Relaxed point defects in Hg3SeS2 (Cc)

Each is one defect in a periodic cell, named by the atoms that it adds and removes. Nearby atoms may have rearranged, and its site needn't be the most stable one. Unless it was free, the lattice is the bulk crystal's, which may come from another functional.

Hg in place of one S atom (Hg25S15Se8, charge -2), relaxed in r2SCAN+rVV10:
48
Lattice="-6.1089 -6.3432 6.8853 -6.1089 6.3432 6.8853 -8.5297 -6.3432 -6.9116" pbc="T T T"
Hg -9.55 -7.429 -3.447
S -10.855 -5.335 -2.673
Hg -6.439 -4.632 -2.26
Hg -14.538 -3.114 -0.108
Hg -14.459 -11.663 -0.002
Hg -14.431 -7.493 -0.03
Hg -10.895 -5.315 -0.04
Hg -7.214 -3.11 -0.025
Hg -3.488 -1.188 0.001
Hg -10.895 -1.069 0.099
S -12.113 -3.216 0.709
S -12.032 -7.393 0.805
Se -8.414 -5.278 0.916
S -8.466 -1.065 0.922
S -1.081 -1.062 0.852
S -4.704 -3.203 0.98
Hg -13.422 -9.215 2.521
Hg -16.184 -9.618 3.045
Hg -12.361 -3.253 3.288
Hg -15.606 -5.282 3.457
Hg -4.673 -3.266 3.524
Hg -8.685 -1.006 3.49
Hg -4.803 1.055 3.511
Hg -8.455 -5.185 3.604
Hg -8.473 3.105 3.556
Se -9.748 -7.392 4.234
S -16.871 -3.186 4.24
S -9.826 -3.157 4.155
Se -6.078 -1.123 4.222
Se -13.148 -0.898 4.165
S -5.991 3.194 4.229
Se -16.976 -7.438 4.256
S -13.248 -5.362 4.329
S -5.992 -5.309 4.306
S -9.795 1.093 4.261
Hg -12.489 -7.809 4.807
Hg -9.934 -3.122 6.687
Hg -17.027 -3.171 6.795
Hg -13.429 -1.188 6.776
Hg -9.736 1.08 6.816
Hg -13.508 -5.237 6.904
S -7.417 -3.226 7.384
Se -10.924 -5.331 7.721
S -10.953 -1.029 7.678
Se -7.208 1.031 7.701
S -14.602 -3.162 7.8
Se -18.164 -5.275 7.933
Hg -10.966 -1.02 10.236

Hg in place of one S atom (Hg25S15Se8, charge -4), relaxed in r2SCAN+rVV10:
48
Lattice="-6.1089 -6.3432 6.8853 -6.1089 6.3432 6.8853 -8.5297 -6.3432 -6.9116" pbc="T T T"
Hg -9.817 -3.342 -3.63
Hg -9.91 -7.388 -3.415
S -7.373 -3.187 -2.596
S -10.897 -5.298 -2.471
Hg -12.281 -8.173 -0.893
Hg -14.405 -11.394 -0.051
Hg -7.289 -2.996 -0.067
Hg -14.406 -3.111 0.086
Hg -11.583 -1.032 0.189
Hg -3.235 -0.924 0.202
Hg -11.218 -5.978 0.66
S -11.948 -3.476 0.712
S -4.816 -2.99 0.725
S -8.752 -1.076 0.708
Se -8.418 -5.182 0.875
Hg -14.264 -7.593 1.08
Hg -10.542 -8.724 1.35
Hg -12.36 -7.385 3.117
Hg -15.777 -5.292 3.104
Hg -8.595 -0.958 3.241
Hg -12.128 -3.231 3.257
Hg -4.905 -3.155 3.263
Hg -12.294 1.15 3.273
Hg -8.447 -5.313 3.535
Hg -8.299 3.162 3.624
Hg -4.803 0.943 3.704
S -17.03 -3.274 4.014
S -9.726 -3.15 4.227
Se -13.354 -1.075 4.23
S -9.79 1.132 4.174
Se -16.916 -7.404 4.284
S -5.969 -5.297 4.254
S -13.399 -5.238 4.259
S -5.878 3.241 4.344
Se -6.253 -1.146 4.395
Se -9.743 -7.417 4.461
Hg -13.645 -5.41 6.769
Hg -9.961 -3.293 6.784
Hg -9.863 1.222 6.766
Hg -13.288 -0.97 6.94
Se -7.283 1.053 7.371
Se -17.969 -4.817 7.558
S -7.511 -3.292 7.61
S -10.799 -0.998 7.651
Se -11.077 -5.406 7.845
S -6.945 5.405 7.794
S -14.125 -3.179 7.878
Hg -10.821 -1.026 10.222

Hg in place of one S atom (Hg25S15Se8, charge -1, atomic moments summing to 0.7 μB), relaxed in r2SCAN+rVV10:
48
Lattice="-6.1089 -6.3432 6.8853 -6.1089 6.3432 6.8853 -8.5297 -6.3432 -6.9116" pbc="T T T"
Hg -9.59 -7.415 -3.437
S -10.881 -5.326 -2.629
Hg -6.312 -4.665 -2.333
Hg -7.213 -3.103 -0.175
Hg -14.413 -7.469 -0.052
Hg -14.582 -3.113 -0.066
Hg -14.443 -11.663 -0.011
Hg -10.922 -5.299 -0.009
Hg -3.476 -1.181 0.026
Hg -10.915 -1.095 0.095
S -12.032 -7.396 0.827
S -12.151 -3.214 0.782
Se -8.403 -5.24 0.858
S -8.459 -1.096 0.875
S -1.081 -1.037 0.878
S -4.732 -3.188 0.955
Hg -13.438 -9.247 2.5
Hg -16.223 -9.635 3.038
Hg -12.23 -3.308 3.342
Hg -8.694 -0.965 3.431
Hg -15.668 -5.289 3.491
Hg -8.434 -5.167 3.532
Hg -4.71 -3.261 3.49
Hg -4.813 1.058 3.494
Hg -8.436 3.099 3.503
Se -9.709 -7.389 4.24
S -16.903 -3.177 4.246
S -9.778 -3.135 4.178
Se -6.108 -1.112 4.219
Se -13.179 -0.919 4.186
Se -17.003 -7.462 4.278
S -6.003 -5.31 4.311
S -9.79 1.123 4.3
S -5.997 3.186 4.273
S -13.293 -5.381 4.352
Hg -12.36 -7.795 4.721
Hg -9.907 -3.105 6.714
Hg -17.061 -3.179 6.789
Hg -13.442 -1.192 6.793
Hg -13.503 -5.246 6.932
Hg -9.723 1.079 6.884
S -7.399 -3.215 7.407
Se -10.92 -5.319 7.715
S -10.966 -1.028 7.687
Se -7.207 1.018 7.737
S -14.619 -3.168 7.789
Se -18.154 -5.289 7.942
Hg -10.991 -1.038 10.234

Hg in place of one Se atom (Hg25S16Se7, charge +2), relaxed in r2SCAN+rVV10:
48
Lattice="-6.1089 -6.3432 6.8853 -6.1089 6.3432 6.8853 -8.5297 -6.3432 -6.9116" pbc="T T T"
Hg -9.816 -7.376 -3.458
Hg -9.73 -3.231 -3.423
S -10.924 -5.284 -2.575
S -7.296 -3.097 -2.58
Hg -10.66 -9.054 -0.143
Hg -14.563 -3.122 -0.062
Hg -10.665 -1.557 -0.106
Hg -14.59 -7.459 0.034
Hg -10.972 -5.31 -0.02
Hg -7.222 -3.061 0.034
Hg -3.609 -1.138 0.093
Se -8.453 -5.268 0.827
S -12.174 -7.39 0.891
S -12.18 -3.233 0.895
S -4.815 -3.213 0.866
S -1.144 -1.089 0.898
S -8.456 -0.988 0.881
Hg -4.847 -3.192 3.416
Hg -12.149 -7.394 3.464
Hg -15.734 -5.176 3.514
Hg -8.449 -5.211 3.467
Hg -12.021 -3.248 3.47
Hg -8.566 -1.066 3.459
Hg -4.818 1.134 3.538
Hg -8.477 3.118 3.469
Hg -12.159 1.145 3.953
Se -17.063 -7.353 4.264
Se -9.665 -7.398 4.323
S -13.325 -5.281 4.255
S -5.999 -5.286 4.301
S -17.059 -3.166 4.297
S -9.654 -3.161 4.34
Se -13.381 -1.115 4.263
Se -6.057 -1.057 4.313
S -9.7 1.053 4.302
S -6.063 3.186 4.309
Hg -6.537 -5.302 6.73
Hg -13.356 -5.295 6.779
Hg -9.688 -3.097 6.909
Hg -9.75 1.037 6.905
Hg -13.357 -1.161 6.96
Hg -18.265 -5.288 7.748
S -10.928 -1.057 7.739
Se -10.906 -5.266 7.769
S -14.57 -3.264 7.763
S -7.252 -3.184 7.805
Se -7.26 1.081 7.777
Hg -11.071 -1.091 10.281

Hg in place of one Se atom (Hg25S16Se7, charge -2), loosely relaxed in r2SCAN+rVV10:
48
Lattice="-6.1089 -6.3432 6.8853 -6.1089 6.3432 6.8853 -8.5297 -6.3432 -6.9116" pbc="T T T"
Hg -9.625 -7.476 -3.405
Hg -9.546 -3.154 -3.442
S -10.873 -5.286 -2.786
S -7.109 -3.321 -2.694
Hg -10.98 -5.26 -0.28
Hg -7.214 -3.097 -0.159
Hg -14.477 -7.418 0.045
Hg -14.453 -3.162 0.007
Hg -3.553 -1.151 0.085
Se -8.496 -5.261 0.729
S -8.489 -1.148 0.842
S -12.116 -7.22 0.909
S -12.097 -3.296 0.904
S -4.817 -3.199 0.86
S -1.097 -1.077 0.854
Hg -11.117 -9.58 0.962
Hg -11.198 -0.881 0.999
Hg -11.861 1.138 2.755
Hg -8.748 -5.191 3.339
Hg -4.653 -3.321 3.438
Hg -8.497 -1.034 3.422
Hg -12.332 -7.378 3.494
Hg -12.292 -3.248 3.492
Hg -4.836 1.119 3.498
Hg -8.361 3.081 3.47
Hg -15.926 -5.268 3.585
S -6.224 -5.307 4.011
Se -13.218 -0.881 4.23
Se -9.731 -7.449 4.293
S -9.772 -3.102 4.294
Se -5.979 -1.136 4.297
S -9.61 1.057 4.341
S -5.962 3.232 4.341
S -13.43 -5.295 4.403
S -16.973 -3.095 4.412
Se -16.971 -7.519 4.535
Hg -18.379 -5.205 6.154
Hg -6.535 -5.307 6.589
Hg -9.661 -3.083 6.871
Hg -13.351 -1.14 6.856
Hg -9.766 1.047 6.858
Hg -13.533 -5.333 7.008
Se -10.915 -5.269 7.707
S -7.222 -3.183 7.719
S -14.545 -3.154 7.776
S -10.908 -1.061 7.755
Se -7.266 1.07 7.823
Hg -10.825 -1.014 10.325

Hg in place of one Se atom (Hg25S16Se7, charge -4), loosely relaxed in r2SCAN+rVV10:
48
Lattice="-6.1089 -6.3432 6.8853 -6.1089 6.3432 6.8853 -8.5297 -6.3432 -6.9116" pbc="T T T"
Hg -8.148 -5.318 -5.573
Hg -9.777 -7.463 -3.638
S -10.848 -5.289 -2.686
S -7.273 -3.131 -2.621
Hg -11.373 -5.285 -0.107
Hg -7.345 -3.179 -0.097
Hg -3.675 -1.303 -0.052
Hg -14.418 -3.003 0.036
Hg -14.425 -7.615 0.051
S -1.277 -1.099 0.683
S -12.001 -7.579 0.765
Se -8.697 -5.249 0.776
S -4.902 -3.318 0.798
S -11.989 -2.982 0.755
S -8.387 -1.074 0.79
Hg -11.091 -0.462 1.091
Hg -15.83 -9.48 3.217
Hg -12.111 1.161 3.21
Hg -12.304 -7.348 3.31
Hg -12.265 -3.247 3.287
Hg -8.493 -1.002 3.344
Hg -8.49 -5.179 3.447
Hg -4.731 -3.299 3.385
Hg -4.738 1.128 3.397
Hg -15.961 -5.275 3.481
Hg -8.347 3.044 3.469
Se -9.729 -7.442 4.173
S -6.103 -5.305 4.191
S -9.776 -3.1 4.166
S -13.404 -5.279 4.273
S -16.992 -3.11 4.294
Se -13.366 -1.051 4.321
Se -5.98 -1.079 4.252
S -5.939 3.191 4.308
S -9.647 1.046 4.382
Se -16.973 -7.497 4.475
Hg -18.561 -5.165 5.999
Hg -9.752 -2.91 6.723
Hg -13.319 -5.334 6.897
Hg -13.508 -1.055 6.946
Hg -9.593 1.021 6.938
Se -10.772 -5.261 7.621
S -7.398 -3.179 7.551
S -11.007 -0.973 7.722
Se -7.077 1.042 7.722
S -14.417 -3.229 7.782
Hg -17.088 -3.693 7.942
Hg -10.874 -1.008 10.301

Hg in place of one Se atom (Hg25S16Se7, charge -3, atomic moments summing to 0.7 μB), relaxed in r2SCAN+rVV10:
48
Lattice="-6.1089 -6.3432 6.8853 -6.1089 6.3432 6.8853 -8.5297 -6.3432 -6.9116" pbc="T T T"
Hg -8.16 -5.413 -5.857
Hg -9.682 -7.455 -3.487
S -10.856 -5.28 -2.726
S -7.239 -3.187 -2.636
Hg -11.08 -5.288 -0.17
Hg -7.344 -3.064 -0.11
Hg -14.451 -3.163 0.034
Hg -3.561 -1.088 -0.047
Hg -14.472 -7.583 0.073
S -4.857 -3.172 0.678
S -12.082 -7.386 0.834
Se -8.537 -5.254 0.767
S -12.052 -3.153 0.806
S -8.571 -1.08 0.834
Hg -11.306 -0.607 0.889
Hg -12.091 1.132 2.998
Hg -4.735 -3.291 3.212
Hg -15.787 -9.43 3.361
Hg -12.311 -7.351 3.41
Hg -15.919 -5.288 3.442
Hg -8.47 -5.191 3.441
Hg -12.227 -3.262 3.357
Hg -8.493 -1.009 3.404
Hg -4.794 1.102 3.519
Hg -8.342 3.029 3.505
Se -9.71 -7.434 4.183
S -6.069 -5.271 4.163
S -17.013 -3.12 4.208
S -9.747 -3.13 4.215
S -13.427 -5.271 4.325
Se -5.989 -1.14 4.273
Se -13.282 -1.01 4.313
S -9.697 1.044 4.318
S -5.948 3.219 4.32
Se -16.999 -7.459 4.521
Hg -18.446 -4.914 5.927
Hg -9.66 -3.123 6.773
Hg -13.503 -5.352 6.928
Hg -9.798 1.015 6.865
Hg -13.392 -1.115 6.951
Se -10.931 -5.273 7.71
S -7.285 -3.259 7.687
S -10.911 -1.107 7.72
Se -7.246 0.999 7.684
S -7.285 5.192 7.683
S -14.504 -3.2 7.796
Hg -17.155 -3.453 7.992
Hg -10.871 -0.977 10.298
